Relaxed structures: Fm-3m LuN(100) on Fd-3m Si(111)

8 cells of LuN(100) on 7 of Si(111), with [01-1] along [1-21]; the film is strained by +0.8% and −0.3% in the plane and +0.2% along its normal. The learned potential PET-MAD placed the film on the substrate, for up to three pairs of terminations. DFT then relaxed up to 6 Å on each side of the interface, with the rest of the substrate held and the rest of the film rigid, and the same atoms of each slab alone.

The interface (7 H, 80 Lu, 80 N and 112 Si atoms), relaxed in r2SCAN+rVV10:
279
Lattice="0 6.6516 0 -13.441 -3.3258 0 0 0 61.44" pbc="T T F"
H -13.43 -3.32 6.968
H -11.509 0.006 6.968
H -7.669 0.006 6.968
H -3.829 0.006 6.968
H -9.589 3.332 6.968
H -5.749 3.332 6.968
H -1.909 3.332 6.968
Si -13.432 -3.322 8.462
Si -11.512 0.004 8.462
Si -7.672 0.004 8.462
Si -3.832 0.004 8.462
Si -9.592 3.33 8.462
Si -5.752 3.33 8.462
Si -1.911 3.33 8.462
Si -11.513 -2.215 9.218
Si -13.433 1.111 9.218
Si -9.593 1.111 9.218
Si -5.753 1.111 9.218
Si -1.913 1.111 9.218
Si -7.673 4.437 9.218
Si -3.833 4.437 9.218
Si -11.512 -2.214 11.567
Si -13.432 1.112 11.567
Si -9.591 1.112 11.567
Si -5.751 1.112 11.567
Si -1.911 1.112 11.567
Si -7.671 4.438 11.567
Si -3.831 4.438 11.567
Si -13.431 -1.106 12.346
Si -9.591 -1.106 12.346
Si -5.751 -1.106 12.346
Si -11.511 2.22 12.346
Si -7.671 2.22 12.346
Si -3.831 2.22 12.346
Si -1.911 5.546 12.346
Si -9.601 -1.109 14.693
Si -5.76 -1.109 14.693
Si -11.521 2.217 14.693
Si -7.681 2.217 14.693
Si -3.84 2.217 14.693
Si 0 2.217 14.693
Si -1.92 5.543 14.693
Si -11.521 0 15.477
Si -7.681 0 15.477
Si -3.84 0 15.477
Si 0 0 15.477
Si -9.601 3.326 15.477
Si -5.76 3.326 15.477
Si -1.92 3.326 15.477
Si -11.521 0 17.829
Si -7.681 0 17.829
Si -3.84 0 17.829
Si 0 0 17.829
Si -9.601 3.326 17.829
Si -5.76 3.326 17.829
Si -1.92 3.326 17.829
Si -11.521 -2.217 18.613
Si -9.601 1.109 18.613
Si -5.76 1.109 18.613
Si -1.92 1.109 18.613
Si -7.681 4.434 18.613
Si -3.84 4.434 18.613
Si 0 4.434 18.613
Si -11.521 -2.217 20.964
Si -9.601 1.109 20.964
Si -5.76 1.109 20.964
Si -1.92 1.109 20.964
Si -7.681 4.434 20.964
Si -3.84 4.434 20.964
Si 0 4.434 20.964
Si -9.601 -1.109 21.748
Si -5.76 -1.109 21.748
Si -11.521 2.217 21.748
Si -7.681 2.217 21.748
Si -3.84 2.217 21.748
Si 0 2.217 21.748
Si -1.92 5.543 21.748
Si -9.601 -1.109 24.1
Si -5.76 -1.109 24.1
Si -11.521 2.217 24.1
Si -7.681 2.217 24.1
Si -3.84 2.217 24.1
Si 0 2.217 24.1
Si -1.92 5.543 24.1
Si -11.521 0 24.884
Si -7.681 0 24.884
Si -3.84 0 24.884
Si 0 0 24.884
Si -9.601 3.326 24.884
Si -5.76 3.326 24.884
Si -1.92 3.326 24.884
Si -11.529 -0.008 27.246
Si -3.897 0.03 27.226
Si -1.919 3.319 27.246
Si -9.553 3.355 27.227
Si -0.004 6.648 27.174
Si -7.702 0.001 27.269
Si -5.745 3.328 27.269
Si -11.518 -2.264 27.936
Si -1.931 1.062 27.936
Si -9.632 1.155 28.002
Si -3.816 4.482 28.001
Si -0.003 4.468 27.983
Si -5.824 1.121 28.108
Si -7.626 4.445 28.108
Si -11.535 -2.167 30.241
Si -1.921 1.158 30.24
Si -9.723 1.197 30.347
Si -3.734 4.523 30.346
Si -0.008 4.521 30.328
Si -5.854 1.234 30.499
Si -7.603 4.56 30.498
Si -0.007 2.279 30.942
Si -9.64 -1.042 30.975
Si -3.815 2.285 30.974
Si -11.626 2.331 31.332
Si -1.832 5.657 31.332
Si -5.515 -0.986 31.366
Si -7.942 2.34 31.366
N -11.727 2.376 33.138
N -1.733 5.701 33.138
N -5.132 -0.949 33.15
N -8.328 2.378 33.15
Lu -0.01 3.931 33.35
Lu -10.081 -2.481 33.388
Lu -10.049 0.606 33.366
Lu -3.383 0.846 33.388
Lu -0.011 0.843 33.381
Lu -3.411 3.932 33.365
Lu -6.723 0.719 33.534
Lu -6.739 4.045 33.533
N -11.729 -0.937 33.594
N -8.309 -0.907 33.623
N -5.151 2.417 33.623
N -1.732 2.389 33.594
N -3.382 0.69 35.7
N -0.011 0.699 35.687
N -10.085 0.769 35.71
N -10.08 4.016 35.701
N -3.378 4.095 35.711
N -0.01 4.085 35.689
Lu -11.773 -0.93 35.772
Lu -8.418 -0.938 35.795
Lu -5.032 -0.94 35.822
N -6.728 0.732 35.763
Lu -11.77 2.384 35.752
Lu -8.43 2.385 35.822
Lu -5.044 2.388 35.795
Lu -1.689 2.396 35.772
N -6.734 4.058 35.762
Lu -1.692 5.71 35.751
N -11.771 -0.934 38.103
N -8.411 -0.934 38.103
N -5.051 -0.934 38.103
Lu -10.091 0.728 38.103
Lu -6.731 0.728 38.103
Lu -3.371 0.728 38.103
Lu -0.01 0.728 38.103
N -11.771 2.391 38.103
N -8.411 2.391 38.103
N -5.051 2.391 38.103
N -1.691 2.391 38.103
Lu -10.091 4.054 38.103
Lu -6.731 4.054 38.103
Lu -3.371 4.054 38.103
Lu -0.01 4.054 38.103
N -1.691 5.717 38.103
Lu -11.771 -0.934 40.464
Lu -8.411 -0.934 40.464
Lu -5.051 -0.934 40.464
N -10.091 0.728 40.464
N -6.731 0.728 40.464
N -3.371 0.728 40.464
N -0.01 0.728 40.464
Lu -11.771 2.391 40.464
Lu -8.411 2.391 40.464
Lu -5.051 2.391 40.464
Lu -1.691 2.391 40.464
N -10.091 4.054 40.464
N -6.731 4.054 40.464
N -3.371 4.054 40.464
N -0.01 4.054 40.464
Lu -1.691 5.717 40.464
N -11.771 -0.934 42.826
N -8.411 -0.934 42.826
N -5.051 -0.934 42.826
Lu -10.091 0.728 42.826
Lu -6.731 0.728 42.826
Lu -3.371 0.728 42.826
Lu -0.01 0.728 42.826
N -11.771 2.391 42.826
N -8.411 2.391 42.826
N -5.051 2.391 42.826
N -1.691 2.391 42.826
Lu -10.091 4.054 42.826
Lu -6.731 4.054 42.826
Lu -3.371 4.054 42.826
Lu -0.01 4.054 42.826
N -1.691 5.717 42.826
Lu -11.771 -0.934 45.188
Lu -8.411 -0.934 45.188
Lu -5.051 -0.934 45.188
N -10.091 0.728 45.188
N -6.731 0.728 45.188
N -3.371 0.728 45.188
N -0.01 0.728 45.188
Lu -11.771 2.391 45.188
Lu -8.411 2.391 45.188
Lu -5.051 2.391 45.188
Lu -1.691 2.391 45.188
N -10.091 4.054 45.188
N -6.731 4.054 45.188
N -3.371 4.054 45.188
N -0.01 4.054 45.188
Lu -1.691 5.717 45.188
N -11.771 -0.934 47.55
N -8.411 -0.934 47.55
N -5.051 -0.934 47.55
Lu -10.091 0.728 47.55
Lu -6.731 0.728 47.55
Lu -3.371 0.728 47.55
Lu -0.01 0.728 47.55
N -11.771 2.391 47.55
N -8.411 2.391 47.55
N -5.051 2.391 47.55
N -1.691 2.391 47.55
Lu -10.091 4.054 47.55
Lu -6.731 4.054 47.55
Lu -3.371 4.054 47.55
Lu -0.01 4.054 47.55
N -1.691 5.717 47.55
Lu -11.771 -0.934 49.911
Lu -8.411 -0.934 49.911
Lu -5.051 -0.934 49.911
N -10.091 0.728 49.911
N -6.731 0.728 49.911
N -3.371 0.728 49.911
N -0.01 0.728 49.911
Lu -11.771 2.391 49.911
Lu -8.411 2.391 49.911
Lu -5.051 2.391 49.911
Lu -1.691 2.391 49.911
N -10.091 4.054 49.911
N -6.731 4.054 49.911
N -3.371 4.054 49.911
N -0.01 4.054 49.911
Lu -1.691 5.717 49.911
Lu -10.089 0.728 52.249
Lu -6.729 0.728 52.249
Lu -3.369 0.728 52.249
Lu -0.009 0.728 52.249
Lu -10.089 4.053 52.249
Lu -6.729 4.053 52.249
Lu -3.369 4.053 52.249
Lu -0.009 4.053 52.249
N -11.772 -0.932 52.269
N -8.412 -0.932 52.269
N -5.051 -0.932 52.269
N -11.772 2.394 52.269
N -8.412 2.394 52.269
N -5.051 2.394 52.269
N -1.691 2.394 52.269
N -1.691 5.719 52.269
Lu -11.77 -0.934 54.548
Lu -8.41 -0.934 54.548
Lu -5.05 -0.934 54.548
N -10.091 0.729 54.548
N -6.731 0.729 54.548
N -3.37 0.729 54.548
N -0.01 0.729 54.548
Lu -11.77 2.392 54.548
Lu -8.41 2.392 54.548
Lu -5.05 2.392 54.548
Lu -1.69 2.392 54.548
N -10.091 4.055 54.548
N -6.731 4.055 54.548
N -3.37 4.055 54.548
N -0.01 4.055 54.548
Lu -1.69 5.718 54.548

The strained slab of Fm-3m LuN(100) alone (80 Lu and 80 N atoms), relaxed in r2SCAN+rVV10:
160
Lattice="0 6.6516 0 -13.441 -3.3258 0 0 0 34.56" pbc="T T F"
Lu -10.095 0.751 6.734
Lu -6.734 0.75 6.734
Lu -3.374 0.75 6.734
Lu -0.014 0.75 6.734
Lu -10.095 4.077 6.734
Lu -6.734 4.076 6.734
Lu -3.374 4.076 6.734
Lu -0.014 4.076 6.734
N -11.775 -0.912 6.757
N -8.415 -0.912 6.757
N -5.054 -0.912 6.757
N -11.775 2.414 6.757
N -8.415 2.414 6.757
N -5.054 2.414 6.757
N -1.694 2.414 6.757
N -1.694 5.739 6.757
Lu -11.775 -0.913 9.027
Lu -8.415 -0.913 9.027
Lu -5.054 -0.913 9.027
N -10.095 0.751 9.013
N -6.734 0.751 9.013
N -3.374 0.751 9.013
N -0.014 0.751 9.013
Lu -11.775 2.413 9.027
Lu -8.415 2.413 9.027
Lu -5.054 2.413 9.027
Lu -1.694 2.413 9.027
N -10.095 4.077 9.013
N -6.734 4.077 9.013
N -3.374 4.077 9.013
N -0.014 4.077 9.013
Lu -1.694 5.738 9.027
N -11.775 -0.912 11.377
N -8.415 -0.912 11.377
N -5.054 -0.912 11.377
Lu -10.095 0.75 11.377
Lu -6.734 0.75 11.377
Lu -3.374 0.75 11.377
Lu -0.014 0.75 11.377
N -11.775 2.413 11.377
N -8.415 2.413 11.377
N -5.054 2.413 11.377
N -1.694 2.413 11.377
Lu -10.095 4.076 11.377
Lu -6.734 4.076 11.377
Lu -3.374 4.076 11.377
Lu -0.014 4.076 11.377
N -1.694 5.739 11.377
Lu -11.775 -0.912 13.739
Lu -8.415 -0.912 13.739
Lu -5.054 -0.912 13.739
N -10.095 0.75 13.739
N -6.734 0.75 13.739
N -3.374 0.75 13.739
N -0.014 0.75 13.739
Lu -11.775 2.413 13.739
Lu -8.415 2.413 13.739
Lu -5.054 2.413 13.739
Lu -1.694 2.413 13.739
N -10.095 4.076 13.739
N -6.734 4.076 13.739
N -3.374 4.076 13.739
N -0.014 4.076 13.739
Lu -1.694 5.739 13.739
N -11.775 -0.912 16.1
N -8.415 -0.912 16.1
N -5.054 -0.912 16.1
Lu -10.095 0.75 16.1
Lu -6.734 0.75 16.1
Lu -3.374 0.75 16.1
Lu -0.014 0.75 16.1
N -11.775 2.413 16.1
N -8.415 2.413 16.1
N -5.054 2.413 16.1
N -1.694 2.413 16.1
Lu -10.095 4.076 16.1
Lu -6.734 4.076 16.1
Lu -3.374 4.076 16.1
Lu -0.014 4.076 16.1
N -1.694 5.739 16.1
Lu -11.775 -0.912 18.462
Lu -8.415 -0.912 18.462
Lu -5.054 -0.912 18.462
N -10.095 0.75 18.462
N -6.734 0.75 18.462
N -3.374 0.75 18.462
N -0.014 0.75 18.462
Lu -11.775 2.413 18.462
Lu -8.415 2.413 18.462
Lu -5.054 2.413 18.462
Lu -1.694 2.413 18.462
N -10.095 4.076 18.462
N -6.734 4.076 18.462
N -3.374 4.076 18.462
N -0.014 4.076 18.462
Lu -1.694 5.739 18.462
N -11.775 -0.912 20.824
N -8.415 -0.912 20.824
N -5.054 -0.912 20.824
Lu -10.095 0.75 20.824
Lu -6.734 0.75 20.824
Lu -3.374 0.75 20.824
Lu -0.014 0.75 20.824
N -11.775 2.413 20.824
N -8.415 2.413 20.824
N -5.054 2.413 20.824
N -1.694 2.413 20.824
Lu -10.095 4.076 20.824
Lu -6.734 4.076 20.824
Lu -3.374 4.076 20.824
Lu -0.014 4.076 20.824
N -1.694 5.739 20.824
Lu -11.775 -0.912 23.186
Lu -8.415 -0.912 23.186
Lu -5.054 -0.912 23.186
N -10.095 0.75 23.186
N -6.734 0.75 23.186
N -3.374 0.75 23.186
N -0.014 0.75 23.186
Lu -11.775 2.413 23.186
Lu -8.415 2.413 23.186
Lu -5.054 2.413 23.186
Lu -1.694 2.413 23.186
N -10.095 4.076 23.186
N -6.734 4.076 23.186
N -3.374 4.076 23.186
N -0.014 4.076 23.186
Lu -1.694 5.739 23.186
N -11.775 -0.91 25.544
N -8.415 -0.91 25.544
N -5.055 -0.91 25.544
Lu -10.093 0.75 25.524
Lu -6.733 0.75 25.524
Lu -3.372 0.75 25.524
Lu -0.012 0.75 25.524
N -11.775 2.416 25.544
N -8.415 2.416 25.544
N -5.055 2.416 25.544
N -1.694 2.416 25.544
Lu -10.093 4.075 25.524
Lu -6.733 4.075 25.524
Lu -3.372 4.075 25.524
Lu -0.012 4.075 25.524
N -1.694 5.741 25.544
Lu -11.774 -0.912 27.822
Lu -8.414 -0.912 27.822
Lu -5.053 -0.912 27.822
N -10.094 0.751 27.823
N -6.734 0.751 27.823
N -3.374 0.751 27.823
N -0.013 0.751 27.823
Lu -11.774 2.414 27.822
Lu -8.414 2.414 27.822
Lu -5.053 2.414 27.822
Lu -1.693 2.414 27.822
N -10.094 4.077 27.823
N -6.734 4.077 27.823
N -3.374 4.077 27.823
N -0.013 4.077 27.823
Lu -1.693 5.74 27.822
